Relaxed structures from a DFT study of the reaction Al (adatom) + Si (top layer) → Al (top layer) + Si (adatom) (incorporation of an adatom) on clean Si(001)-2×1, strained by +1.5% in its plane

They can include metastable forms and reference structures, such as a clean host or a free molecule. Learned potentials proposed many of the starting structures, and made any amorphous part.

A slab (AlH32Si112, net moment 1 μB), relaxed in r2SCAN+rVV10 with the first 64 atoms held:
145
Lattice="15.6054 0 0 0 15.6054 0 0 0 25" pbc="T T F"
H 1.951 0.807 6
H 5.852 0.807 6
H 9.753 0.807 6
H 13.655 0.807 6
H 1.951 3.094 6
H 5.852 3.094 6
H 9.753 3.094 6
H 13.655 3.094 6
H 1.951 4.708 6
H 5.852 4.708 6
H 9.753 4.708 6
H 13.655 4.708 6
H 1.951 6.996 6
H 5.852 6.996 6
H 9.753 6.996 6
H 13.655 6.996 6
H 1.951 8.61 6
H 5.852 8.61 6
H 9.753 8.61 6
H 13.655 8.61 6
H 1.951 10.897 6
H 5.852 10.897 6
H 9.753 10.897 6
H 13.655 10.897 6
H 1.951 12.511 6
H 5.852 12.511 6
H 9.753 12.511 6
H 13.655 12.511 6
H 1.951 14.798 6
H 5.852 14.798 6
H 9.753 14.798 6
H 13.655 14.798 6
Si 1.951 1.951 6.955
Si 5.852 1.951 6.955
Si 9.753 1.951 6.955
Si 13.655 1.951 6.955
Si 1.951 5.852 6.955
Si 5.852 5.852 6.955
Si 9.753 5.852 6.955
Si 13.655 5.852 6.955
Si 1.951 9.753 6.955
Si 5.852 9.753 6.955
Si 9.753 9.753 6.955
Si 13.655 9.753 6.955
Si 1.951 13.655 6.955
Si 5.852 13.655 6.955
Si 9.753 13.655 6.955
Si 13.655 13.655 6.955
Si 0 1.951 8.3
Si 3.901 1.951 8.3
Si 7.803 1.951 8.3
Si 11.704 1.951 8.3
Si 0 5.852 8.3
Si 3.901 5.852 8.3
Si 7.803 5.852 8.3
Si 11.704 5.852 8.3
Si 0 9.753 8.3
Si 3.901 9.753 8.3
Si 7.803 9.753 8.3
Si 11.704 9.753 8.3
Si 0 13.655 8.3
Si 3.901 13.655 8.3
Si 7.803 13.655 8.3
Si 11.704 13.655 8.3
Si 3.959 0.001 9.639
Si 15.581 0 9.645
Si 3.919 3.903 9.65
Si 7.746 3.905 9.648
Si 15.539 3.903 9.64
Si 3.958 7.798 9.629
Si 7.789 7.799 9.64
Si 11.769 7.797 9.636
Si 15.59 7.801 9.642
Si 3.917 11.707 9.639
Si 7.76 11.703 9.642
Si 11.739 11.71 9.632
Si 15.548 11.706 9.636
Si 7.784 15.603 9.646
Si 11.71 3.906 9.653
Si 11.745 15.6 9.654
Si 1.978 0.004 10.878
Si 1.914 3.904 10.881
Si 9.717 3.919 10.911
Si 1.984 7.801 10.876
Si 9.788 7.778 10.874
Si 1.921 11.705 10.879
Si 9.755 11.705 10.873
Si 9.762 15.594 10.917
Si 5.875 0.007 11.087
Si 13.672 0.002 11.093
Si 5.83 3.908 11.098
Si 13.623 3.911 11.091
Si 5.868 7.785 11.065
Si 13.686 7.799 11.085
Si 5.829 11.709 11.072
Si 13.64 11.706 11.084
Si 9.87 9.744 12.119
Si 1.947 1.952 12.188
Si 9.74 1.955 12.2
Si 1.948 5.855 12.189
Si 9.742 5.865 12.235
Si 1.96 9.752 12.183
Si 9.761 13.623 12.219
Si 1.946 13.658 12.183
Si 5.824 9.741 12.43
Si 5.849 1.954 12.493
Si 13.651 1.959 12.483
Si 5.855 5.862 12.504
Si 13.64 5.859 12.496
Si 13.668 9.752 12.47
Si 5.827 13.655 12.478
Si 13.655 13.654 12.487
Si 7.967 9.728 13.478
Si 3.779 1.852 13.716
Si 11.581 1.895 13.703
Si 0.111 2.056 13.715
Si 7.91 2.076 13.727
Si 0.11 5.754 13.716
Si 7.919 5.798 13.75
Si 3.781 5.96 13.716
Si 3.79 9.644 13.714
Si 11.618 9.638 13.688
Si 0.124 9.851 13.705
Si 0.117 13.553 13.713
Si 7.885 13.612 13.716
Si 11.587 13.71 13.716
Si 3.772 13.767 13.716
Si 11.583 6 13.755
Si 0.993 0.004 14.441
Si 2.902 3.906 14.442
Si 10.703 3.951 14.437
Si 1.002 7.801 14.444
Si 2.908 11.703 14.43
Si 8.805 0.037 14.456
Si 8.702 7.827 14.717
Si 11.003 11.655 14.715
Si 8.618 11.621 14.788
Si 11.025 0.007 15.039
Si 3.221 0.007 15.137
Si 0.674 3.906 15.125
Si 8.481 3.926 15.116
Si 3.236 7.803 15.141
Si 0.684 11.7 15.119
Si 11.107 7.862 15.209
Al 8.127 9.68 16.251

A slab (AlH32Si112, net moment 1 μB), relaxed in r2SCAN+rVV10 with the first 64 atoms held:
145
Lattice="15.6054 0 0 0 15.6054 0 0 0 25" pbc="T T F"
H 1.951 0.807 6
H 5.852 0.807 6
H 9.753 0.807 6
H 13.655 0.807 6
H 1.951 3.094 6
H 5.852 3.094 6
H 9.753 3.094 6
H 13.655 3.094 6
H 1.951 4.708 6
H 5.852 4.708 6
H 9.753 4.708 6
H 13.655 4.708 6
H 1.951 6.996 6
H 5.852 6.996 6
H 9.753 6.996 6
H 13.655 6.996 6
H 1.951 8.61 6
H 5.852 8.61 6
H 9.753 8.61 6
H 13.655 8.61 6
H 1.951 10.897 6
H 5.852 10.897 6
H 9.753 10.897 6
H 13.655 10.897 6
H 1.951 12.511 6
H 5.852 12.511 6
H 9.753 12.511 6
H 13.655 12.511 6
H 1.951 14.798 6
H 5.852 14.798 6
H 9.753 14.798 6
H 13.655 14.798 6
Si 1.951 1.951 6.955
Si 5.852 1.951 6.955
Si 9.753 1.951 6.955
Si 13.655 1.951 6.955
Si 1.951 5.852 6.955
Si 5.852 5.852 6.955
Si 9.753 5.852 6.955
Si 13.655 5.852 6.955
Si 1.951 9.753 6.955
Si 5.852 9.753 6.955
Si 9.753 9.753 6.955
Si 13.655 9.753 6.955
Si 1.951 13.655 6.955
Si 5.852 13.655 6.955
Si 9.753 13.655 6.955
Si 13.655 13.655 6.955
Si 0 1.951 8.3
Si 3.901 1.951 8.3
Si 7.803 1.951 8.3
Si 11.704 1.951 8.3
Si 0 5.852 8.3
Si 3.901 5.852 8.3
Si 7.803 5.852 8.3
Si 11.704 5.852 8.3
Si 0 9.753 8.3
Si 3.901 9.753 8.3
Si 7.803 9.753 8.3
Si 11.704 9.753 8.3
Si 0 13.655 8.3
Si 3.901 13.655 8.3
Si 7.803 13.655 8.3
Si 11.704 13.655 8.3
Si 3.968 0.002 9.64
Si 11.76 0.004 9.648
Si 15.588 0.002 9.65
Si 3.916 3.899 9.642
Si 7.737 3.896 9.636
Si 11.717 3.898 9.64
Si 15.549 3.897 9.629
Si 3.959 7.804 9.636
Si 7.768 7.809 9.632
Si 11.747 7.802 9.642
Si 15.59 7.805 9.638
Si 3.925 11.704 9.644
Si 11.722 11.702 9.646
Si 15.547 11.705 9.638
Si 7.796 0.005 9.653
Si 7.761 11.699 9.654
Si 1.988 0.003 10.881
Si 9.789 0.018 10.911
Si 1.917 3.899 10.876
Si 9.718 3.877 10.874
Si 1.98 7.804 10.879
Si 9.752 7.804 10.874
Si 1.923 11.708 10.878
Si 9.745 11.692 10.917
Si 5.883 0.01 11.091
Si 13.677 0.007 11.098
Si 5.821 3.897 11.085
Si 13.638 3.884 11.065
Si 5.867 7.804 11.085
Si 13.678 7.808 11.071
Si 5.834 11.706 11.093
Si 13.631 11.711 11.086
Si 9.636 5.842 12.119
Si 1.954 1.953 12.19
Si 9.764 1.964 12.236
Si 1.942 5.851 12.182
Si 9.746 9.722 12.221
Si 1.954 9.757 12.184
Si 1.954 13.656 12.187
Si 9.767 13.658 12.199
Si 13.684 5.84 12.429
Si 5.867 1.958 12.496
Si 13.652 1.961 12.504
Si 5.839 5.85 12.471
Si 5.851 9.752 12.487
Si 13.68 9.754 12.477
Si 5.855 13.663 12.484
Si 13.658 13.659 12.493
Si 11.541 5.827 13.477
Si 3.792 1.854 13.717
Si 11.588 1.899 13.75
Si 0.12 2.059 13.717
Si 0.112 5.741 13.714
Si 7.889 5.734 13.689
Si 3.777 5.95 13.705
Si 3.785 9.652 13.713
Si 11.623 9.711 13.717
Si 7.92 9.807 13.717
Si 0.128 9.865 13.716
Si 0.122 13.556 13.715
Si 7.925 13.598 13.702
Si 3.789 13.762 13.715
Si 11.596 13.78 13.727
Si 7.922 2.099 13.756
Si 1 0.005 14.442
Si 8.801 0.05 14.436
Si 2.898 3.901 14.445
Si 0.989 7.801 14.432
Si 2.906 11.709 14.438
Si 10.701 11.741 14.456
Si 10.807 3.928 14.72
Si 8.501 7.753 14.718
Si 10.89 7.72 14.787
Si 8.482 11.71 15.036
Si 3.228 0.005 15.128
Si 11.023 0.025 15.11
Si 0.664 3.901 15.142
Si 3.214 7.798 15.115
Si 0.678 11.711 15.138
Si 8.399 3.96 15.211
Al 11.384 5.781 16.249

A slab (AlH32Si112, net moment 1 μB), relaxed in r2SCAN+rVV10 with the first 64 atoms held:
145
Lattice="15.6054 0 0 0 15.6054 0 0 0 25" pbc="T T F"
H 1.951 0.807 6
H 5.852 0.807 6
H 9.753 0.807 6
H 13.655 0.807 6
H 1.951 3.094 6
H 5.852 3.094 6
H 9.753 3.094 6
H 13.655 3.094 6
H 1.951 4.708 6
H 5.852 4.708 6
H 9.753 4.708 6
H 13.655 4.708 6
H 1.951 6.996 6
H 5.852 6.996 6
H 9.753 6.996 6
H 13.655 6.996 6
H 1.951 8.61 6
H 5.852 8.61 6
H 9.753 8.61 6
H 13.655 8.61 6
H 1.951 10.897 6
H 5.852 10.897 6
H 9.753 10.897 6
H 13.655 10.897 6
H 1.951 12.511 6
H 5.852 12.511 6
H 9.753 12.511 6
H 13.655 12.511 6
H 1.951 14.798 6
H 5.852 14.798 6
H 9.753 14.798 6
H 13.655 14.798 6
Si 1.951 1.951 6.955
Si 5.852 1.951 6.955
Si 9.753 1.951 6.955
Si 13.655 1.951 6.955
Si 1.951 5.852 6.955
Si 5.852 5.852 6.955
Si 9.753 5.852 6.955
Si 13.655 5.852 6.955
Si 1.951 9.753 6.955
Si 5.852 9.753 6.955
Si 9.753 9.753 6.955
Si 13.655 9.753 6.955
Si 1.951 13.655 6.955
Si 5.852 13.655 6.955
Si 9.753 13.655 6.955
Si 13.655 13.655 6.955
Si 0 1.951 8.3
Si 3.901 1.951 8.3
Si 7.803 1.951 8.3
Si 11.704 1.951 8.3
Si 0 5.852 8.3
Si 3.901 5.852 8.3
Si 7.803 5.852 8.3
Si 11.704 5.852 8.3
Si 0 9.753 8.3
Si 3.901 9.753 8.3
Si 7.803 9.753 8.3
Si 11.704 9.753 8.3
Si 0 13.655 8.3
Si 3.901 13.655 8.3
Si 7.803 13.655 8.3
Si 11.704 13.655 8.3
Si 3.912 3.897 9.637
Si 7.748 3.896 9.637
Si 11.727 3.895 9.636
Si 15.549 3.893 9.628
Si 3.955 7.811 9.63
Si 7.771 7.811 9.631
Si 11.755 7.805 9.637
Si 15.591 7.806 9.638
Si 15.555 11.709 9.632
Si 3.955 15.601 9.631
Si 7.796 0.006 9.654
Si 11.757 0.006 9.652
Si 15.575 0.006 9.655
Si 3.937 11.699 9.657
Si 7.756 11.697 9.658
Si 11.712 11.699 9.656
Si 1.978 -0.001 10.878
Si 9.788 0.025 10.923
Si 1.916 3.898 10.877
Si 9.735 3.891 10.871
Si 1.982 7.806 10.877
Si 9.761 7.816 10.861
Si 1.928 11.705 10.879
Si 9.726 11.677 10.936
Si 13.663 0.023 11.118
Si 5.819 3.893 11.068
Si 13.643 3.882 11.067
Si 5.861 7.821 11.071
Si 13.682 7.808 11.071
Si 5.85 11.679 11.123
Si 13.641 11.727 11.07
Si 5.869 15.586 11.071
Si 9.718 5.856 12.103
Si 1.938 1.949 12.187
Si 9.784 1.992 12.246
Si 1.943 5.852 12.179
Si 1.968 9.755 12.187
Si 1.953 13.655 12.186
Si 9.76 13.659 12.213
Si 9.734 9.704 12.252
Si 5.806 1.929 12.447
Si 13.686 5.834 12.423
Si 5.808 5.862 12.422
Si 13.707 9.777 12.447
Si 13.624 1.979 12.54
Si 5.895 9.722 12.547
Si 5.854 13.649 12.493
Si 13.656 13.665 12.495
Si 11.583 5.889 13.525
Si 7.874 5.896 13.567
Si 3.768 1.839 13.714
Si 7.854 1.951 13.67
Si 0.111 2.061 13.724
Si 0.112 5.748 13.703
Si 3.777 5.956 13.698
Si 3.797 9.641 13.724
Si 11.661 9.771 13.669
Si 0.137 9.868 13.712
Si 7.919 13.547 13.73
Si 0.122 13.556 13.715
Si 3.784 13.754 13.716
Si 11.595 13.79 13.734
Si 11.554 1.978 13.833
Si 7.974 9.69 13.84
Si 0.995 0.006 14.445
Si 2.904 3.901 14.429
Si 0.99 7.802 14.431
Si 2.911 11.697 14.443
Si 10.718 11.75 14.478
Si 8.815 15.585 14.47
Si 8.505 3.953 14.682
Si 11.109 7.8 14.795
Si 10.86 4.077 14.896
Si 8.618 7.634 14.99
Si 11.031 0.039 15.124
Si 0.678 3.91 15.129
Si 3.215 7.793 15.125
Si 0.682 11.711 15.135
Si 8.502 11.669 15.067
Si 3.225 15.6 15.135
Al 10.269 6.177 16.363

A slab (AlH32Si112, net moment 1 μB), relaxed in r2SCAN+rVV10 with the first 64 atoms held:
145
Lattice="15.6054 0 0 0 15.6054 0 0 0 25" pbc="T T F"
H 1.951 0.807 6
H 5.852 0.807 6
H 9.753 0.807 6
H 13.655 0.807 6
H 1.951 3.094 6
H 5.852 3.094 6
H 9.753 3.094 6
H 13.655 3.094 6
H 1.951 4.708 6
H 5.852 4.708 6
H 9.753 4.708 6
H 13.655 4.708 6
H 1.951 6.996 6
H 5.852 6.996 6
H 9.753 6.996 6
H 13.655 6.996 6
H 1.951 8.61 6
H 5.852 8.61 6
H 9.753 8.61 6
H 13.655 8.61 6
H 1.951 10.897 6
H 5.852 10.897 6
H 9.753 10.897 6
H 13.655 10.897 6
H 1.951 12.511 6
H 5.852 12.511 6
H 9.753 12.511 6
H 13.655 12.511 6
H 1.951 14.798 6
H 5.852 14.798 6
H 9.753 14.798 6
H 13.655 14.798 6
Si 1.951 1.951 6.955
Si 5.852 1.951 6.955
Si 9.753 1.951 6.955
Si 13.655 1.951 6.955
Si 1.951 5.852 6.955
Si 5.852 5.852 6.955
Si 9.753 5.852 6.955
Si 13.655 5.852 6.955
Si 1.951 9.753 6.955
Si 5.852 9.753 6.955
Si 9.753 9.753 6.955
Si 13.655 9.753 6.955
Si 1.951 13.655 6.955
Si 5.852 13.655 6.955
Si 9.753 13.655 6.955
Si 13.655 13.655 6.955
Si 0 1.951 8.3
Si 3.901 1.951 8.3
Si 7.803 1.951 8.3
Si 11.704 1.951 8.3
Si 0 5.852 8.3
Si 3.901 5.852 8.3
Si 7.803 5.852 8.3
Si 11.704 5.852 8.3
Si 0 9.753 8.3
Si 3.901 9.753 8.3
Si 7.803 9.753 8.3
Si 11.704 9.753 8.3
Si 0 13.655 8.3
Si 3.901 13.655 8.3
Si 7.803 13.655 8.3
Si 11.704 13.655 8.3
Si 3.96 0 9.635
Si 7.791 0 9.64
Si 11.764 0 9.641
Si 15.584 0 9.647
Si 3.907 3.897 9.635
Si 7.764 3.899 9.631
Si 3.951 7.803 9.627
Si 7.797 7.803 9.635
Si 11.768 7.803 9.644
Si 15.568 7.803 9.641
Si 3.907 11.708 9.635
Si 7.764 11.707 9.631
Si 11.729 3.907 9.658
Si 15.541 3.906 9.654
Si 11.73 11.699 9.658
Si 15.541 11.7 9.655
Si 1.982 0 10.877
Si 9.784 0 10.882
Si 1.92 3.9 10.898
Si 9.733 3.914 10.9
Si 1.962 7.802 10.86
Si 9.789 7.803 10.885
Si 1.92 11.705 10.898
Si 9.733 11.692 10.9
Si 5.832 3.862 11.034
Si 5.874 7.803 11.045
Si 5.832 11.744 11.034
Si 5.879 0.001 11.073
Si 13.675 0 11.1
Si 13.633 3.925 11.132
Si 13.672 7.803 11.116
Si 13.632 11.681 11.132
Si 1.955 1.942 12.197
Si 9.75 1.95 12.189
Si 1.916 5.871 12.173
Si 9.748 5.867 12.205
Si 1.916 9.734 12.174
Si 9.747 9.739 12.205
Si 1.955 13.662 12.195
Si 9.75 13.656 12.188
Si 5.879 5.815 12.382
Si 5.878 9.792 12.381
Si 5.854 1.941 12.469
Si 13.64 1.954 12.504
Si 5.854 13.665 12.469
Si 13.641 13.652 12.504
Si 13.642 5.887 12.56
Si 13.641 9.719 12.56
Si 7.893 5.77 13.641
Si 3.831 5.865 13.575
Si 3.83 9.741 13.575
Si 7.892 9.836 13.64
Si 3.8 1.825 13.71
Si 11.565 1.865 13.731
Si 0.114 2.036 13.721
Si 7.907 2.052 13.704
Si 0.115 13.569 13.72
Si 7.908 13.554 13.702
Si 11.565 13.742 13.73
Si 3.799 13.782 13.71
Si 0.171 5.832 13.763
Si 11.532 6.006 13.8
Si 11.532 9.601 13.799
Si 0.17 9.774 13.764
Si 1.019 0 14.45
Si 8.781 0.001 14.44
Si 2.92 3.868 14.414
Si 10.667 3.929 14.435
Si 2.919 11.738 14.414
Si 10.665 11.678 14.433
Si 8.306 7.803 14.809
Si 0.906 7.803 14.907
Si 3.416 7.803 14.877
Si 3.252 0.001 15.148
Si 11.003 0.001 15.123
Si 0.711 3.909 15.067
Si 8.425 3.929 15.077
Si 0.71 11.697 15.068
Si 8.425 11.678 15.075
Si 10.856 7.803 15.317
Al 5.901 7.802 15.596

A slab (AlH32Si112, net moment 1 μB), relaxed in r2SCAN+rVV10 with the first 64 atoms held:
145
Lattice="15.6054 0 0 0 15.6054 0 0 0 25" pbc="T T F"
H 1.951 0.807 6
H 5.852 0.807 6
H 9.753 0.807 6
H 13.655 0.807 6
H 1.951 3.094 6
H 5.852 3.094 6
H 9.753 3.094 6
H 13.655 3.094 6
H 1.951 4.708 6
H 5.852 4.708 6
H 9.753 4.708 6
H 13.655 4.708 6
H 1.951 6.996 6
H 5.852 6.996 6
H 9.753 6.996 6
H 13.655 6.996 6
H 1.951 8.61 6
H 5.852 8.61 6
H 9.753 8.61 6
H 13.655 8.61 6
H 1.951 10.897 6
H 5.852 10.897 6
H 9.753 10.897 6
H 13.655 10.897 6
H 1.951 12.511 6
H 5.852 12.511 6
H 9.753 12.511 6
H 13.655 12.511 6
H 1.951 14.798 6
H 5.852 14.798 6
H 9.753 14.798 6
H 13.655 14.798 6
Si 1.951 1.951 6.955
Si 5.852 1.951 6.955
Si 9.753 1.951 6.955
Si 13.655 1.951 6.955
Si 1.951 5.852 6.955
Si 5.852 5.852 6.955
Si 9.753 5.852 6.955
Si 13.655 5.852 6.955
Si 1.951 9.753 6.955
Si 5.852 9.753 6.955
Si 9.753 9.753 6.955
Si 13.655 9.753 6.955
Si 1.951 13.655 6.955
Si 5.852 13.655 6.955
Si 9.753 13.655 6.955
Si 13.655 13.655 6.955
Si 0 1.951 8.3
Si 3.901 1.951 8.3
Si 7.803 1.951 8.3
Si 11.704 1.951 8.3
Si 0 5.852 8.3
Si 3.901 5.852 8.3
Si 7.803 5.852 8.3
Si 11.704 5.852 8.3
Si 0 9.753 8.3
Si 3.901 9.753 8.3
Si 7.803 9.753 8.3
Si 11.704 9.753 8.3
Si 0 13.655 8.3
Si 3.901 13.655 8.3
Si 7.803 13.655 8.3
Si 11.704 13.655 8.3
Si 3.916 0 9.645
Si 7.74 0 9.639
Si 11.72 0 9.643
Si 15.543 0 9.638
Si 3.961 3.899 9.636
Si 7.79 3.901 9.647
Si 11.758 3.903 9.647
Si 15.589 3.9 9.642
Si 3.916 7.803 9.643
Si 7.748 7.803 9.64
Si 11.724 7.803 9.641
Si 15.544 7.803 9.637
Si 3.961 11.707 9.635
Si 7.79 11.705 9.647
Si 11.758 11.703 9.647
Si 15.589 11.706 9.642
Si 1.916 0 10.88
Si 9.721 0 10.878
Si 1.983 3.9 10.878
Si 9.78 3.905 10.904
Si 1.918 7.802 10.879
Si 9.73 7.802 10.882
Si 1.984 11.705 10.878
Si 9.78 11.701 10.904
Si 5.824 0 11.09
Si 13.628 -0.001 11.087
Si 5.876 3.893 11.08
Si 13.682 3.899 11.086
Si 5.827 7.802 11.082
Si 13.634 7.802 11.085
Si 5.875 11.713 11.079
Si 13.683 11.707 11.085
Si 9.75 1.943 12.193
Si 1.951 1.951 12.187
Si 1.951 5.851 12.185
Si 9.776 5.869 12.204
Si 9.776 9.736 12.2
Si 1.952 9.755 12.185
Si 1.951 13.655 12.187
Si 9.75 13.662 12.195
Si 5.852 1.949 12.49
Si 13.659 1.947 12.485
Si 5.835 5.844 12.468
Si 13.662 5.848 12.479
Si 5.834 9.762 12.466
Si 13.663 9.757 12.477
Si 5.852 13.656 12.489
Si 13.66 13.657 12.485
Si 0.119 1.846 13.716
Si 7.919 1.831 13.723
Si 11.593 2.035 13.714
Si 3.783 2.054 13.715
Si 3.781 5.746 13.713
Si 11.597 5.794 13.696
Si 7.903 5.893 13.682
Si 0.119 5.954 13.711
Si 0.119 9.65 13.71
Si 7.901 9.711 13.676
Si 11.598 9.807 13.691
Si 3.781 9.861 13.713
Si 3.784 13.552 13.716
Si 11.593 13.569 13.716
Si 0.119 13.757 13.716
Si 7.917 13.774 13.723
Si 2.901 0 14.439
Si 10.695 -0.001 14.449
Si 1 3.901 14.438
Si 8.819 3.873 14.423
Si 2.906 7.804 14.436
Si 1.001 11.703 14.438
Si 8.815 11.731 14.419
Si 11.056 7.803 14.813
Si 8.557 7.804 14.917
Si 0.674 -0.001 15.134
Si 3.227 3.9 15.134
Si 11.038 3.916 15.061
Si 0.679 7.802 15.125
Si 3.23 11.706 15.136
Si 11.034 11.684 15.055
Si 8.467 0 15.157
Al 9.911 7.889 17.013

A slab (AlH32Si112, net moment 1 μB), relaxed in r2SCAN+rVV10 with the first 64 atoms held:
145
Lattice="15.6054 0 0 0 15.6054 0 0 0 25" pbc="T T F"
H 1.951 0.807 6
H 5.852 0.807 6
H 9.753 0.807 6
H 13.655 0.807 6
H 1.951 3.094 6
H 5.852 3.094 6
H 9.753 3.094 6
H 13.655 3.094 6
H 1.951 4.708 6
H 5.852 4.708 6
H 9.753 4.708 6
H 13.655 4.708 6
H 1.951 6.996 6
H 5.852 6.996 6
H 9.753 6.996 6
H 13.655 6.996 6
H 1.951 8.61 6
H 5.852 8.61 6
H 9.753 8.61 6
H 13.655 8.61 6
H 1.951 10.897 6
H 5.852 10.897 6
H 9.753 10.897 6
H 13.655 10.897 6
H 1.951 12.511 6
H 5.852 12.511 6
H 9.753 12.511 6
H 13.655 12.511 6
H 1.951 14.798 6
H 5.852 14.798 6
H 9.753 14.798 6
H 13.655 14.798 6
Si 1.951 1.951 6.955
Si 5.852 1.951 6.955
Si 9.753 1.951 6.955
Si 13.655 1.951 6.955
Si 1.951 5.852 6.955
Si 5.852 5.852 6.955
Si 9.753 5.852 6.955
Si 13.655 5.852 6.955
Si 1.951 9.753 6.955
Si 5.852 9.753 6.955
Si 9.753 9.753 6.955
Si 13.655 9.753 6.955
Si 1.951 13.655 6.955
Si 5.852 13.655 6.955
Si 9.753 13.655 6.955
Si 13.655 13.655 6.955
Si 0 1.951 8.3
Si 3.901 1.951 8.3
Si 7.803 1.951 8.3
Si 11.704 1.951 8.3
Si 0 5.852 8.3
Si 3.901 5.852 8.3
Si 7.803 5.852 8.3
Si 11.704 5.852 8.3
Si 0 9.753 8.3
Si 3.901 9.753 8.3
Si 7.803 9.753 8.3
Si 11.704 9.753 8.3
Si 0 13.655 8.3
Si 3.901 13.655 8.3
Si 7.803 13.655 8.3
Si 11.704 13.655 8.3
Si 7.732 0.002 9.642
Si 11.722 -0.001 9.643
Si 3.935 3.896 9.631
Si 7.805 3.892 9.63
Si 11.747 3.901 9.639
Si 15.583 3.895 9.636
Si 3.922 7.804 9.639
Si 7.778 7.815 9.627
Si 11.719 7.805 9.644
Si 15.556 7.803 9.639
Si 3.944 11.705 9.64
Si 11.747 11.703 9.643
Si 3.915 0.004 9.652
Si 15.568 0.008 9.657
Si 7.778 11.7 9.659
Si 15.601 11.701 9.651
Si 1.942 0.021 10.932
Si 1.958 3.899 10.896
Si 9.779 3.917 10.913
Si 1.93 7.802 10.892
Si 9.736 7.805 10.913
Si 1.984 11.679 10.922
Si 9.774 11.688 10.915
Si 9.717 15.603 10.872
Si 5.878 3.855 11.013
Si 5.866 7.838 11.033
Si 5.816 0.004 11.102
Si 13.636 -0.001 11.084
Si 13.668 3.884 11.058
Si 13.634 7.808 11.068
Si 5.846 11.711 11.087
Si 13.677 11.717 11.064
Si 9.748 1.942 12.191
Si 1.881 5.852 12.182
Si 9.754 5.869 12.248
Si 1.992 9.716 12.242
Si 1.967 13.65 12.205
Si 9.751 13.661 12.196
Si 1.955 1.987 12.254
Si 5.897 5.83 12.288
Si 9.77 9.737 12.251
Si 13.606 5.835 12.421
Si 13.637 9.776 12.444
Si 13.649 1.946 12.475
Si 5.851 1.965 12.5
Si 5.801 9.763 12.479
Si 5.848 13.657 12.499
Si 13.659 13.655 12.477
Si 3.867 5.859 13.448
Si 7.915 1.809 13.725
Si 0.098 1.896 13.716
Si 11.592 2.04 13.708
Si 0.026 5.847 13.651
Si 7.805 5.791 13.703
Si 11.611 5.794 13.717
Si 0.077 9.72 13.673
Si 7.834 9.822 13.714
Si 11.625 9.81 13.728
Si 3.787 13.554 13.736
Si 11.599 13.567 13.714
Si 0.12 13.738 13.708
Si 7.914 13.798 13.732
Si 3.809 2.092 13.795
Si 3.777 9.723 13.804
Si 10.709 0 14.449
Si 8.831 3.831 14.387
Si 1.026 11.707 14.447
Si 8.848 11.784 14.405
Si 2.908 0.016 14.466
Al 8.797 7.798 14.615
Si 0.687 3.909 14.768
Si 0.737 7.767 14.789
Si 3.049 4.093 14.911
Si 3.11 7.657 14.883
Si 11.21 7.798 14.885
Si 0.683 0.009 15.042
Si 11.047 3.907 15.084
Si 3.237 11.671 15.103
Si 11.065 11.702 15.097
Si 8.475 0.003 15.169
Si 4.347 5.854 15.815
